Relaxed structures: CdS0.375Se0.625/Hg0.0625Cd0.9375S on InP(001)

Each layer is strained to the substrate's lattice, and an alloy is one quasirandom cell.

A superlattice of the two layers (Cd46Hg2S35Se13), relaxed in r2SCAN:
96
Lattice="8.3226 0 0 0 8.3226 0 0 0 36.1504" pbc="T T T"
Cd 4.101 0.021 0.796
Cd 4.101 4.141 0.799
Cd 0.064 4.163 0.833
Cd 0.063 8.321 0.831
Se 6.232 0.015 2.343
Se 6.232 4.147 2.345
S 2.094 0.015 2.356
S 2.094 4.147 2.358
Cd 2.134 6.242 3.805
Cd 2.083 2.08 3.862
Cd 6.189 6.243 3.921
Cd 6.244 2.08 3.973
S 0.031 2.081 5.385
S 4.134 2.081 5.385
Se 0.032 6.242 5.409
S 4.129 6.242 5.393
Cd 4.155 0.001 6.86
Cd 0.004 0.069 6.938
Cd 0.004 4.093 6.938
Cd 4.155 4.16 6.86
Se 2.105 0.024 8.511
Se 6.216 0.024 8.511
Se 2.105 4.137 8.511
Se 6.216 4.137 8.511
Cd 2.08 6.242 10.079
Cd 6.243 6.242 10.101
Cd 2.143 2.08 10.151
Cd 6.178 2.08 10.172
Se 0.012 2.08 11.7
S 4.147 2.08 11.701
Se 0.013 6.242 11.706
Se 4.149 6.243 11.706
Cd 4.106 0.064 13.247
Cd 4.105 4.098 13.243
Cd 0.062 0.003 13.322
Cd 0.062 4.159 13.321
S 2.109 0.029 14.826
Se 6.22 0.031 14.821
S 2.11 4.133 14.823
Se 6.219 4.13 14.818
Cd 2.168 6.242 16.253
Cd 2.088 2.082 16.354
Cd 6.15 6.242 16.377
Cd 6.241 2.081 16.477
Se 0.031 6.219 17.816
S 0.036 2.095 17.867
S 4.13 2.082 17.884
S 4.122 6.242 17.884
Hg 0.009 0.023 19.39
Cd 4.147 0.004 19.35
Cd 0.012 4.117 19.4
Cd 4.148 4.159 19.357
S 6.214 0.008 20.837
S 6.229 4.154 20.824
S 2.106 0.009 20.866
S 2.091 4.154 20.854
Cd 2.087 2.085 22.329
Cd 6.234 2.085 22.31
Cd 2.081 6.239 22.311
Cd 6.24 6.238 22.294
S 4.166 2.082 23.788
S 8.317 2.081 23.772
S 4.165 6.241 23.771
S 8.317 6.242 23.765
Cd 4.162 4.166 25.244
Cd 8.321 4.163 25.238
Cd 4.162 8.319 25.243
Cd 8.321 8.321 25.237
S 2.079 0 26.704
S 6.243 0 26.704
S 2.079 4.162 26.704
S 6.243 4.162 26.704
Cd 2.084 2.08 28.172
Cd 6.239 2.08 28.168
Cd 2.084 6.243 28.172
Cd 6.238 6.243 28.168
S 4.164 2.082 29.637
S 8.32 2.097 29.626
S 4.164 6.241 29.636
S 8.32 6.227 29.623
Cd 4.169 0 31.097
Cd 4.17 4.163 31.105
Cd 8.315 4.165 31.11
Hg 8.316 8.321 31.103
S 2.081 4.168 32.553
S 6.243 4.167 32.584
S 2.096 8.318 32.566
S 6.228 8.318 32.596
Cd 2.061 2.085 34.005
Cd 6.261 2.085 34.046
Cd 2.08 6.239 34.03
Cd 6.243 6.239 34.069
S 0.02 2.082 35.51
S 4.141 2.083 35.468
S 0.02 6.242 35.513
S 4.142 6.241 35.512
